Relaxed structures from a DFT study of interstitial H in amorphous In-Ga oxide (In:Ga = 3:1)

They can include metastable forms and reference structures, such as a clean host or a free molecule. Learned potentials proposed many of the starting structures, and made any amorphous part.

A periodic cell (Ga18HIn54O108, charge +1), relaxed in r2SCAN:
181
Lattice="13.3473 0 0 0 13.3473 0 0 0 13.3473" pbc="T T T"
In 10.197 4.48 0.036
In 5.822 9.863 0.074
O 10.309 0.252 0.159
O 3.646 4.885 0.333
In 7.971 7 0.289
O 7.407 0.625 0.41
Ga 5.52 5.149 0.541
O 4.401 0.614 0.836
O 1.88 1.617 0.808
In 3.771 2.688 0.768
In 10.404 9.896 0.85
O 5.827 3.359 0.859
In 0.251 10.947 0.94
In 1.882 5.817 1.187
O 9.46 6.039 1.3
In 3.023 9.09 1.275
O 0.002 6.858 1.388
O 6.794 11.147 1.394
In 0.088 2.533 1.545
O 11.56 3.906 1.484
O 6.342 6.424 1.596
In 2.562 13.114 1.561
In 7.464 2.309 1.775
O 8.886 8.676 1.801
O 9.474 11.647 1.794
O 3.24 11.146 1.958
O 5.035 9.245 2.1
Ga 10.388 13.331 2.118
O 11.931 10.061 2.238
O 3.13 7.148 2.31
O 1.237 9.431 2.316
O 11.824 1.295 2.392
O 1.018 4.401 2.494
O 0.761 12.269 2.526
O 9.098 1.183 2.746
Ga 9.598 7.198 2.735
O 3.631 3.047 2.883
In 12.449 5.34 2.862
In 8.064 10.414 2.916
O 8.421 3.828 2.972
In 12.926 8.3 2.997
In 5.065 11.398 2.951
In 5.421 7.463 3.136
In 10.361 2.794 3.211
O 11.285 7.066 3.315
O 0.987 1.857 3.442
O 3.886 13.302 3.447
O 6.337 1.601 3.511
Ga 4.528 1.697 3.668
O 11.288 12.494 3.706
In 1.822 10.872 3.799
In 13.09 0.303 3.874
Ga 7.564 5.101 3.964
Ga 11.4 10.714 4.026
O 8.405 6.782 4.052
O 6.798 11.693 4.057
O 11.806 3.87 4.196
O 5.791 5.603 4.162
O 6.832 8.96 4.161
In 2.017 3.432 4.277
O 0.388 6.669 4.305
In 2.408 7.125 4.27
O 9.664 10.006 4.272
O 12.828 9.703 4.676
O 3.797 10.954 4.74
H 6.298 9.53 4.765
In 7.106 0.246 4.898
O 4.273 7.782 4.992
O 2.014 9.113 5.149
O 1.402 12.526 5.15
O 2.757 5.258 5.223
O 3.787 1.859 5.445
O 10.078 2.177 5.543
In 3.488 12.954 5.578
O 8.004 4.639 5.694
In 7.821 7.945 5.737
Ga 9.276 10.916 5.838
O 12.441 0.821 5.862
Ga 3.863 9.46 5.854
O 8.709 12.657 5.875
In 4.734 5.74 5.991
In 11.984 3.081 6.137
O 0.719 3.569 6.141
Ga 8.588 3.008 6.162
Ga 0.486 9.223 6.197
In 0.348 5.741 6.255
O 11.015 11.27 6.294
O 5.472 13.05 6.271
O 7.188 1.827 6.411
In 10.551 0.173 6.519
O 5.668 9.701 6.484
O 11.671 5.327 6.588
O 8.325 9.756 6.848
O 6.346 6.947 6.872
In 0.365 12.713 6.947
In 5.037 2.243 7.076
O 0.408 7.687 7.169
O 9.005 7.024 7.279
O 5.525 4.297 7.436
O 0.34 10.613 7.377
In 6.329 11.458 7.369
Ga 10.758 6.492 7.599
In 7.616 5.377 7.669
O 3.361 9.414 7.681
O 2.73 12.429 7.708
O 3.861 6.507 7.836
O 8.707 3.539 7.977
O 11.225 8.271 8.148
O 0.878 1.03 8.155
In 5.191 8.329 8.185
In 11.762 10.598 8.202
O 9.681 0.9 8.331
O 11.966 2.758 8.308
In 1.138 3.217 8.341
O 0.897 5.28 8.252
O 11.949 12.73 8.266
O 3.198 2.347 8.432
In 7.732 1.57 8.606
In 8.961 8.822 8.659
O 7.541 12.507 8.735
Ga 2.562 0.601 8.778
O 5.714 1.41 8.844
Ga 2.312 6.286 8.809
Ga 3.266 10.914 8.777
O 5.052 11.304 9.085
O 10.405 5.561 9.197
In 13.065 7.948 9.241
O 6.96 8.832 9.234
In 10.337 3.466 9.439
In 4.977 5.239 9.375
O 10.002 10.646 9.385
In 12.514 0.998 9.508
O 7.087 5.767 9.678
In 9.543 12.645 9.689
O 1.661 7.648 9.808
O 2.975 4.946 9.941
O 12.631 9.899 10.136
O 4.666 7.505 10.215
O 2.442 10.399 10.323
O 0.506 2.601 10.387
O 8.574 2.633 10.443
In 6.205 12.486 10.389
O 3.02 0.362 10.495
In 4.422 2.083 10.477
O 9.527 8.097 10.533
O 5.545 3.792 10.736
Ga 10.444 6.513 10.784
O 10.878 0.596 10.887
O 12.275 6.892 10.928
In 6.698 7.542 10.853
O 0.12 13.092 10.945
In 2.913 8.444 11.245
In 10.781 9.683 11.245
O 8.288 12.977 11.314
In 7.495 4.24 11.384
In 0.761 11.122 11.358
O 5.763 0.868 11.455
O 11.156 3.711 11.508
Ga 12.877 3.219 11.85
In 2.388 4.674 11.859
O 9.233 5.715 11.939
O 3.076 2.659 12.025
In 1.616 0.929 12.053
In 9.062 1.42 12.173
O 6.534 5.799 12.435
O 5.997 11.711 12.361
Ga 11.884 13.341 12.409
O 1.909 6.761 12.524
O 9.39 10.54 12.504
O 7.164 8.554 12.567
In 13.247 7.614 12.717
O 4.024 9.032 12.842
O 1.023 9.466 12.781
O 12.191 11.518 12.805
O 12.875 1.594 12.864
O 0.626 4.238 12.925
O 11.397 8.566 12.937
Ga 5.733 0.119 13.104
O 1.609 12.304 13.099
O 8.55 3.179 13.218
In 8.304 12.073 13.338

A periodic cell (Ga18HIn54O108, charge +1), relaxed in HSE06:
181
Lattice="13.3473 0 0 0 13.3473 0 0 0 13.3473" pbc="T T T"
In 10.184 4.475 0.026
O 10.331 0.27 0.143
In 5.817 9.848 0.076
In 7.938 6.976 0.286
O 7.403 0.613 0.421
O 3.637 4.877 0.353
Ga 5.513 5.132 0.553
O 4.397 0.612 0.83
O 1.883 1.608 0.825
In 3.764 2.68 0.79
In 10.4 9.886 0.839
O 5.816 3.349 0.895
In 0.262 10.958 0.941
In 1.883 5.845 1.185
O 9.432 6.038 1.283
In 3.034 9.095 1.303
O 0.012 6.873 1.382
O 6.814 11.107 1.38
In 0.089 2.535 1.53
O 11.553 3.923 1.47
O 6.305 6.44 1.585
In 2.58 13.101 1.556
In 7.458 2.294 1.792
O 8.902 8.679 1.806
O 9.485 11.652 1.774
O 3.258 11.143 1.972
O 5.039 9.239 2.113
Ga 10.404 13.344 2.091
O 11.941 10.046 2.206
O 3.109 7.16 2.326
O 1.244 9.448 2.32
O 11.84 1.312 2.377
O 1.013 4.418 2.468
O 0.785 12.273 2.528
O 9.13 1.213 2.7
Ga 9.602 7.19 2.719
O 3.628 3.017 2.906
In 12.45 5.337 2.852
In 8.077 10.418 2.908
O 8.41 3.822 2.975
In 12.939 8.298 2.99
In 5.067 11.381 2.969
In 10.364 2.809 3.187
In 5.426 7.47 3.15
O 11.3 7.061 3.266
O 6.345 1.566 3.529
O 0.951 1.901 3.45
O 3.892 13.288 3.455
O 11.325 12.49 3.649
Ga 4.536 1.676 3.691
In 1.833 10.881 3.802
In 13.097 0.316 3.857
Ga 7.581 5.099 3.982
Ga 11.405 10.715 3.967
O 6.801 11.691 4.023
O 8.442 6.768 4.064
In 2 3.468 4.245
O 11.769 3.894 4.192
O 5.817 5.634 4.175
O 6.853 8.948 4.173
O 0.393 6.663 4.314
In 2.404 7.127 4.284
O 9.675 10.044 4.254
O 12.798 9.688 4.663
O 3.793 10.945 4.747
H 6.327 9.518 4.775
In 7.079 0.214 4.935
O 4.262 7.787 4.996
O 2 9.118 5.149
O 2.789 5.253 5.191
O 1.414 12.527 5.154
O 3.831 1.811 5.474
O 10.073 2.182 5.565
In 3.494 12.942 5.589
O 7.994 4.62 5.709
In 7.839 7.921 5.741
O 12.422 0.809 5.836
Ga 9.285 10.917 5.836
O 8.719 12.657 5.846
Ga 3.862 9.457 5.863
In 4.739 5.752 5.988
In 11.972 3.087 6.123
O 0.697 3.593 6.123
Ga 8.577 2.991 6.183
Ga 0.461 9.229 6.184
In 0.323 5.758 6.27
O 10.998 11.299 6.325
O 5.475 12.988 6.277
O 7.175 1.815 6.428
In 10.541 0.179 6.53
O 5.671 9.697 6.503
O 11.67 5.331 6.607
O 8.371 9.71 6.822
O 6.354 6.941 6.866
In 0.349 12.727 6.926
In 5.036 2.262 7.095
O 0.387 7.701 7.172
O 9.003 7.002 7.295
O 5.513 4.304 7.425
O 0.312 10.627 7.351
In 6.288 11.441 7.418
Ga 10.757 6.491 7.619
In 7.611 5.376 7.671
O 3.373 9.419 7.686
O 2.737 12.435 7.723
O 3.884 6.504 7.854
O 8.685 3.536 7.995
O 0.879 1.039 8.128
O 0.967 5.27 8.221
In 5.197 8.321 8.185
O 11.225 8.262 8.16
In 11.758 10.633 8.21
O 9.629 0.849 8.329
O 11.913 2.731 8.287
In 1.144 3.214 8.305
O 11.969 12.751 8.259
O 3.191 2.357 8.432
In 7.72 1.576 8.624
In 8.969 8.82 8.653
Ga 2.552 0.613 8.774
O 5.711 1.422 8.845
Ga 2.333 6.3 8.835
Ga 3.248 10.912 8.787
O 7.512 12.459 8.771
O 5.027 11.295 9.123
O 10.417 5.552 9.21
In 13.067 7.981 9.246
O 6.971 8.812 9.222
In 10.336 3.47 9.444
In 4.983 5.207 9.363
O 10.001 10.654 9.385
In 12.522 1.004 9.5
O 7.058 5.77 9.674
In 9.518 12.635 9.707
O 1.655 7.658 9.815
O 3.008 4.995 9.99
O 12.615 9.918 10.13
O 4.657 7.564 10.219
O 0.477 2.628 10.333
O 2.412 10.402 10.326
O 8.583 2.631 10.449
In 6.198 12.454 10.415
O 3.002 0.397 10.492
In 4.423 2.069 10.495
O 9.536 8.098 10.518
O 5.568 3.762 10.708
Ga 10.45 6.517 10.785
In 6.674 7.543 10.84
O 10.886 0.583 10.869
O 12.276 6.922 10.928
O 0.141 13.108 10.939
In 10.772 9.672 11.233
In 2.909 8.463 11.252
O 8.289 12.984 11.335
In 7.499 4.233 11.38
In 0.746 11.134 11.366
O 5.739 0.83 11.454
O 11.158 3.709 11.508
Ga 12.884 3.227 11.822
In 2.4 4.673 11.88
O 9.238 5.708 11.93
O 3.082 2.66 12.043
In 1.627 0.92 12.071
In 9.072 1.417 12.177
Ga 11.898 0.009 12.392
O 6.531 5.764 12.443
O 6.001 11.697 12.376
O 1.908 6.771 12.535
O 9.411 10.555 12.499
O 7.136 8.521 12.565
In 13.249 7.633 12.716
O 12.901 1.605 12.841
O 0.998 9.484 12.777
O 12.232 11.552 12.806
O 0.63 4.24 12.894
O 11.401 8.583 12.922
O 3.999 9.061 12.861
Ga 5.737 0.109 13.112
O 1.628 12.31 13.102
O 8.549 3.17 13.204
In 8.302 12.064 13.342

A periodic cell (Ga18HIn54O108, charge -1), relaxed in r2SCAN:
181
Lattice="13.3473 0 0 0 13.3473 0 0 0 13.3473" pbc="T T T"
O 8.474 3.194 0.033
In 10.173 4.409 0.043
In 8.514 12.135 0.143
O 3.652 4.835 0.293
In 7.981 6.993 0.274
O 10.279 0.199 0.355
Ga 5.537 5.134 0.517
O 7.309 0.568 0.633
O 4.339 0.615 0.805
In 3.778 2.684 0.836
O 1.881 1.609 0.861
O 5.816 3.359 0.932
In 10.407 9.768 0.899
In 0.296 10.934 0.859
In 1.902 5.805 1.143
O 9.388 5.929 1.341
O 0.048 6.841 1.323
In 3.088 9.064 1.276
O 6.907 11.123 1.257
O 11.595 3.878 1.472
O 6.322 6.443 1.541
In 0.092 2.531 1.556
In 2.59 13.095 1.642
O 8.903 8.574 1.761
In 7.46 2.347 1.931
O 9.54 11.548 1.928
O 5.078 9.26 2.037
O 3.26 11.12 2.014
O 1.26 9.429 2.216
O 11.983 10.061 2.199
O 3.133 7.124 2.267
Ga 10.408 13.299 2.257
O 11.845 1.322 2.456
O 1.043 4.392 2.476
O 0.764 12.256 2.49
In 12.474 5.33 2.821
Ga 9.572 7.113 2.762
O 9.104 1.147 2.88
In 8.044 10.313 2.918
O 3.64 3.011 2.951
In 12.991 8.288 2.95
In 5.101 11.27 3.028
O 11.33 7.068 3.114
In 5.585 7.505 3.146
O 8.46 3.789 3.165
In 10.383 2.77 3.316
O 1.021 1.853 3.444
O 3.925 13.254 3.481
O 6.319 1.636 3.609
O 11.364 12.484 3.737
Ga 4.511 1.653 3.754
In 1.805 10.822 3.788
In 13.143 0.3 3.898
O 6.865 11.762 3.947
O 6.876 8.938 3.993
Ga 11.444 10.694 4.008
Ga 7.671 5.143 4.123
O 11.801 3.942 4.242
O 5.881 5.578 4.151
O 8.507 6.786 4.178
In 2.47 7.044 4.24
In 1.997 3.45 4.281
O 0.415 6.65 4.269
O 9.708 10.025 4.291
O 12.986 9.797 4.591
O 3.827 10.894 4.771
In 7.14 0.229 4.916
O 4.343 7.7 4.957
O 2.07 9.029 5.077
O 1.459 12.503 5.117
O 2.822 5.211 5.202
H 11.208 8.025 5.374
O 3.769 1.722 5.527
O 10.086 2.218 5.617
In 3.548 12.86 5.643
In 7.51 8.202 5.784
Ga 3.964 9.36 5.803
Ga 9.332 10.992 5.814
O 12.482 0.87 5.852
O 8.089 4.695 5.857
O 8.796 12.74 5.867
In 4.84 5.666 5.976
O 0.715 3.6 6.13
Ga 8.543 3.001 6.219
In 11.968 3.154 6.201
Ga 0.572 9.234 6.164
In 0.326 5.749 6.262
O 11.07 11.302 6.289
O 5.552 12.91 6.327
O 7.164 1.787 6.44
O 5.733 9.533 6.544
In 10.635 0.2 6.593
Ga 10.911 7.209 6.639
O 11.646 5.505 6.71
O 8.264 10.045 6.94
In 0.471 12.747 6.932
O 6.419 6.822 6.975
O 9.07 7.365 7.111
O 0.389 7.701 7.128
In 4.975 2.096 7.17
O 0.417 10.62 7.332
O 5.312 4.13 7.359
In 6.482 11.333 7.442
O 3.325 9.334 7.577
In 8.146 5.582 7.816
O 3.889 6.488 7.825
O 2.69 12.42 7.766
O 8.668 3.436 8.033
O 0.971 1.119 8.066
O 11.26 8.486 8.102
O 0.988 5.263 8.221
In 5.186 8.279 8.212
In 11.829 10.644 8.191
O 12.104 12.754 8.217
O 11.916 2.74 8.321
In 1.312 3.217 8.32
O 9.709 0.812 8.418
In 7.758 1.486 8.586
O 3.219 2.229 8.659
In 9.023 8.916 8.668
Ga 3.234 10.824 8.659
Ga 2.357 6.299 8.834
O 5.757 1.332 8.932
O 5.032 11.147 8.986
O 7.459 12.535 8.951
Ga 2.445 0.439 9.091
In 5.033 5.148 9.194
O 9.907 5.477 9.243
In 13.013 7.912 9.182
O 7.006 8.826 9.213
O 10.062 10.711 9.418
In 12.649 1.002 9.485
In 10.322 3.445 9.467
O 7.041 5.864 9.623
O 1.613 7.636 9.799
O 3.043 4.945 9.938
In 9.502 12.644 9.862
O 12.705 9.917 10.116
O 4.609 7.618 10.203
O 2.485 10.376 10.259
In 5.73 12.634 10.289
O 0.534 2.658 10.353
O 0.963 13.168 10.405
O 3.636 0.167 10.494
In 4.531 2.131 10.533
O 8.507 2.685 10.481
O 9.599 8.16 10.53
O 5.603 3.853 10.701
Ga 10.373 6.5 10.688
O 11.162 0.349 10.817
O 12.22 6.835 10.843
In 6.606 7.611 10.858
In 7.561 4.462 11.213
In 2.866 8.482 11.239
In 10.873 9.723 11.239
In 0.834 11.171 11.265
O 11.181 3.725 11.525
O 8.39 12.966 11.543
O 6.04 1.061 11.64
Ga 12.89 3.184 11.831
In 2.398 4.613 11.822
O 3.089 2.572 12.025
O 9.23 5.754 11.993
In 1.722 0.877 12.148
In 8.152 1.532 12.201
O 5.674 11.763 12.247
O 6.506 5.838 12.401
O 1.907 6.699 12.463
O 7.199 8.583 12.547
Ga 11.691 0.061 12.557
In 13.28 7.576 12.634
O 9.557 10.59 12.561
O 12.411 11.666 12.61
O 1.067 9.451 12.668
O 12.933 1.497 12.781
O 4.048 8.984 12.824
O 0.664 4.157 12.928
O 11.507 8.601 12.92
O 1.712 12.292 13.079
Ga 5.704 0.025 13.169
In 5.827 9.925 13.327

A periodic cell (Ga18HIn54O108, charge -1), relaxed in HSE06:
181
Lattice="13.3473 0 0 0 13.3473 0 0 0 13.3473" pbc="T T T"
In 10.159 4.39 0.045
O 8.515 3.131 0.108
In 8.552 12.144 0.147
O 3.643 4.816 0.306
In 7.958 6.965 0.265
O 10.327 0.17 0.368
Ga 5.535 5.113 0.522
O 7.305 0.551 0.638
O 4.336 0.612 0.8
O 1.878 1.611 0.895
In 3.779 2.673 0.859
In 10.402 9.75 0.869
In 0.324 10.941 0.851
O 5.812 3.346 0.956
In 1.888 5.819 1.129
O 6.977 11.074 1.2
O 9.37 5.922 1.325
O 0.044 6.85 1.31
In 3.113 9.059 1.317
O 11.606 3.892 1.462
O 6.287 6.456 1.52
In 0.085 2.536 1.572
In 2.611 13.081 1.644
O 8.919 8.565 1.751
O 9.57 11.53 1.926
In 7.472 2.323 1.951
O 3.27 11.111 2.039
O 5.096 9.261 2.063
O 11.994 10.036 2.145
O 1.264 9.441 2.209
O 3.093 7.127 2.267
Ga 10.435 13.301 2.256
O 11.86 1.336 2.47
O 1.034 4.408 2.459
O 0.785 12.257 2.491
Ga 9.579 7.102 2.746
In 12.465 5.325 2.825
O 9.135 1.151 2.863
In 13.004 8.277 2.93
In 8.055 10.312 2.897
O 3.636 2.98 2.974
O 11.34 7.063 3.089
In 5.083 11.247 3.068
O 8.456 3.77 3.192
In 5.629 7.51 3.161
In 10.379 2.765 3.327
O 0.988 1.896 3.475
O 3.917 13.24 3.493
O 6.322 1.601 3.617
O 11.407 12.472 3.706
Ga 4.515 1.629 3.774
In 1.798 10.825 3.791
In 13.159 0.305 3.901
Ga 11.439 10.681 3.904
O 6.861 11.769 3.88
O 6.918 8.931 4.001
Ga 7.696 5.138 4.147
O 11.774 3.951 4.249
O 5.912 5.603 4.161
O 8.529 6.774 4.169
In 2.461 7.045 4.239
In 1.984 3.49 4.255
O 0.416 6.639 4.28
O 9.72 10.051 4.283
O 12.953 9.785 4.561
O 3.81 10.88 4.785
In 7.113 0.194 4.935
O 4.331 7.706 4.94
O 2.045 9.028 5.071
O 1.462 12.501 5.124
O 2.853 5.212 5.166
H 11.198 8.025 5.373
O 3.815 1.663 5.558
O 10.083 2.219 5.64
In 3.555 12.839 5.661
O 12.47 0.859 5.847
In 7.51 8.211 5.801
Ga 3.951 9.349 5.812
Ga 9.341 11.005 5.806
O 8.803 12.751 5.823
O 8.101 4.683 5.88
In 4.841 5.689 5.96
O 0.698 3.625 6.125
Ga 0.531 9.235 6.141
Ga 8.536 2.985 6.244
In 11.971 3.134 6.193
In 0.297 5.762 6.285
O 5.57 12.825 6.316
O 7.154 1.772 6.447
O 11.034 11.352 6.356
In 10.628 0.199 6.61
O 5.724 9.515 6.553
O 11.639 5.524 6.74
Ga 10.908 7.225 6.655
O 8.262 10.054 6.929
In 0.467 12.754 6.929
O 6.422 6.821 6.96
O 9.065 7.375 7.123
O 0.363 7.714 7.129
In 4.979 2.114 7.182
O 5.283 4.137 7.317
O 0.383 10.627 7.299
In 6.48 11.3 7.474
O 3.322 9.334 7.578
In 8.143 5.591 7.812
O 2.687 12.42 7.77
O 3.913 6.492 7.851
O 0.981 1.128 8.058
O 8.634 3.42 8.058
O 11.256 8.511 8.106
O 1.063 5.26 8.192
In 5.182 8.279 8.218
In 11.821 10.673 8.203
O 12.139 12.771 8.234
O 11.854 2.715 8.305
In 1.326 3.219 8.301
O 9.672 0.763 8.421
In 7.747 1.461 8.586
O 3.216 2.247 8.673
In 9.023 8.93 8.665
Ga 3.228 10.822 8.659
O 5.758 1.347 8.921
Ga 2.377 6.324 8.866
O 5.022 11.123 8.994
O 7.431 12.516 8.99
Ga 2.447 0.447 9.092
In 5.025 5.099 9.157
In 13.015 7.951 9.182
O 7.013 8.813 9.2
O 9.862 5.463 9.262
O 10.052 10.72 9.426
In 12.66 1.022 9.481
In 10.305 3.446 9.473
O 6.995 5.882 9.598
O 1.605 7.654 9.809
In 9.497 12.64 9.894
O 3.079 5 9.984
O 12.693 9.941 10.11
O 4.589 7.723 10.217
O 0.495 2.701 10.305
O 2.457 10.396 10.252
In 5.704 12.608 10.297
O 0.992 13.211 10.428
O 3.674 0.154 10.452
In 4.536 2.11 10.545
O 8.505 2.707 10.512
O 9.602 8.155 10.511
O 5.62 3.823 10.651
Ga 10.369 6.497 10.687
O 11.184 0.344 10.807
O 12.214 6.856 10.823
In 6.57 7.621 10.844
In 7.559 4.493 11.149
In 10.869 9.701 11.218
In 2.846 8.525 11.259
In 0.827 11.197 11.261
O 11.18 3.738 11.525
O 6.035 1.045 11.644
O 8.422 13.002 11.573
Ga 12.893 3.206 11.813
In 2.416 4.609 11.836
O 3.085 2.552 12.027
O 9.223 5.738 11.986
In 1.705 0.887 12.193
In 8.106 1.554 12.212
O 5.66 11.755 12.249
O 6.505 5.797 12.398
Ga 11.71 0.071 12.545
O 1.9 6.707 12.47
O 7.17 8.545 12.542
O 9.598 10.611 12.541
In 13.281 7.586 12.625
O 1.047 9.465 12.638
O 12.468 11.7 12.611
O 12.947 1.518 12.766
O 0.679 4.165 12.898
O 11.503 8.594 12.893
O 4.024 9.025 12.853
O 1.743 12.303 13.092
Ga 5.707 0.009 13.176
In 5.83 9.919 13.321

A periodic cell (Ga18HIn54O108, charge +1), relaxed in r2SCAN:
181
Lattice="13.3473 0 0 0 13.3473 0 0 0 13.3473" pbc="T T T"
In 8.505 12.136 0.14
O 3.658 4.854 0.291
In 7.958 7.029 0.301
O 10.261 0.182 0.362
Ga 5.536 5.168 0.538
O 7.324 0.582 0.591
O 4.361 0.636 0.818
O 1.882 1.648 0.844
In 3.786 2.704 0.817
O 5.821 3.389 0.933
In 10.374 9.768 0.896
In 0.285 10.951 0.852
In 1.898 5.804 1.147
O 9.47 5.989 1.232
O 0.028 6.84 1.342
In 3.092 9.087 1.282
O 6.897 11.14 1.276
O 11.572 3.865 1.468
In 0.08 2.525 1.568
O 6.346 6.447 1.602
In 2.57 13.139 1.616
O 8.876 8.579 1.803
In 7.442 2.322 1.874
O 3.256 11.161 1.961
O 9.519 11.527 1.955
O 5.093 9.296 2.095
O 1.258 9.448 2.244
O 11.968 10.055 2.182
O 3.13 7.144 2.256
Ga 10.384 13.275 2.272
O 11.824 1.281 2.45
O 1.036 4.394 2.48
O 0.744 12.268 2.481
Ga 9.631 7.089 2.698
In 12.468 5.315 2.847
O 9.07 1.118 2.905
O 3.637 3.045 2.933
In 12.982 8.282 2.941
In 8 10.309 2.947
O 8.469 3.806 2.997
In 5.068 11.374 2.987
O 11.328 7.056 3.25
In 5.577 7.553 3.193
In 10.381 2.751 3.267
O 1.011 1.835 3.433
O 3.906 13.308 3.479
O 6.329 1.673 3.594
Ga 4.521 1.702 3.745
In 1.808 10.871 3.763
O 11.316 12.461 3.788
In 13.122 0.287 3.904
Ga 11.39 10.659 3.949
Ga 7.573 5.064 3.975
O 6.827 11.764 3.967
O 8.499 6.683 4.05
O 11.834 3.859 4.207
O 5.823 5.613 4.155
In 2.447 7.07 4.213
O 6.883 8.948 4.196
In 2.003 3.435 4.274
O 0.414 6.649 4.273
O 9.681 9.944 4.313
O 12.815 9.67 4.628
O 3.77 10.948 4.734
In 7.174 0.267 4.877
O 4.284 7.774 4.969
O 1.989 9.076 5.079
O 1.439 12.519 5.119
O 2.794 5.246 5.215
O 3.804 1.824 5.525
H 6.158 9.634 5.51
O 10.114 2.152 5.576
In 3.536 12.927 5.636
O 7.998 4.614 5.705
In 7.925 7.936 5.663
Ga 3.795 9.417 5.779
Ga 9.307 10.905 5.845
O 12.473 0.822 5.867
In 4.77 5.727 5.978
O 8.669 12.624 5.986
O 0.761 3.57 6.11
Ga 0.463 9.188 6.147
Ga 8.629 3.001 6.177
In 12.034 3.052 6.165
In 0.368 5.725 6.232
O 5.542 13.026 6.289
O 7.231 1.815 6.435
O 5.659 9.817 6.362
O 11.008 11.282 6.359
In 10.611 0.139 6.58
O 11.694 5.32 6.584
O 6.384 6.983 6.829
O 8.267 9.83 6.887
In 0.478 12.714 6.95
O 0.422 7.664 7.143
In 5.042 2.213 7.153
O 9.047 7.055 7.248
O 0.374 10.573 7.326
In 6.543 11.513 7.387
O 5.544 4.291 7.452
Ga 10.796 6.495 7.595
O 3.43 9.337 7.604
In 7.654 5.396 7.65
O 2.706 12.39 7.748
O 3.894 6.498 7.822
O 8.771 3.556 7.973
O 1.006 1.101 8.054
O 11.252 8.28 8.138
O 0.958 5.243 8.212
In 5.235 8.312 8.162
In 11.821 10.643 8.22
O 12.116 12.737 8.235
O 11.984 2.722 8.32
In 1.311 3.201 8.317
O 9.748 0.834 8.397
In 7.816 1.542 8.573
O 3.256 2.264 8.613
In 9.013 8.848 8.661
Ga 3.305 10.847 8.689
Ga 2.332 6.284 8.787
O 5.819 1.444 8.903
O 5.116 11.155 8.932
O 7.497 12.589 8.938
Ga 2.494 0.444 9.053
O 10.417 5.571 9.189
In 13.103 7.983 9.213
O 6.995 8.831 9.189
In 10.389 3.459 9.449
In 4.995 5.28 9.364
O 10.046 10.673 9.398
In 12.68 0.982 9.488
O 7.112 5.844 9.64
O 1.692 7.652 9.776
In 9.543 12.646 9.838
O 2.995 4.941 9.926
O 12.709 9.937 10.113
O 4.693 7.513 10.188
O 2.55 10.353 10.273
In 5.776 12.638 10.283
O 3.722 0.159 10.407
O 0.572 2.617 10.383
O 8.544 2.703 10.409
O 1.017 13.16 10.389
In 4.553 2.152 10.502
O 9.588 8.142 10.543
O 11.172 0.349 10.818
O 5.572 3.903 10.789
Ga 10.484 6.542 10.764
O 12.313 6.919 10.898
In 6.703 7.616 10.852
In 2.935 8.432 11.243
In 10.871 9.733 11.249
In 7.556 4.422 11.29
In 0.897 11.187 11.277
O 11.203 3.713 11.497
O 8.405 12.941 11.513
O 6.069 1.078 11.606
Ga 12.905 3.181 11.834
In 2.396 4.616 11.827
O 9.275 5.706 11.898
O 3.106 2.57 12.002
In 1.684 0.929 12.13
In 8.193 1.513 12.134
O 5.697 11.782 12.243
O 6.538 5.875 12.434
O 1.928 6.723 12.477
Ga 11.683 0.053 12.565
O 7.217 8.617 12.55
O 9.537 10.589 12.559
O 12.408 11.662 12.593
In 13.305 7.623 12.677
O 1.085 9.487 12.703
O 12.913 1.502 12.8
O 4.078 8.972 12.841
O 0.665 4.171 12.928
O 11.488 8.604 12.931
Ga 5.699 0.06 13.139
O 1.699 12.339 13.067
O 8.438 3.237 13.244
In 10.189 4.396 13.346
In 5.832 9.951 13.327
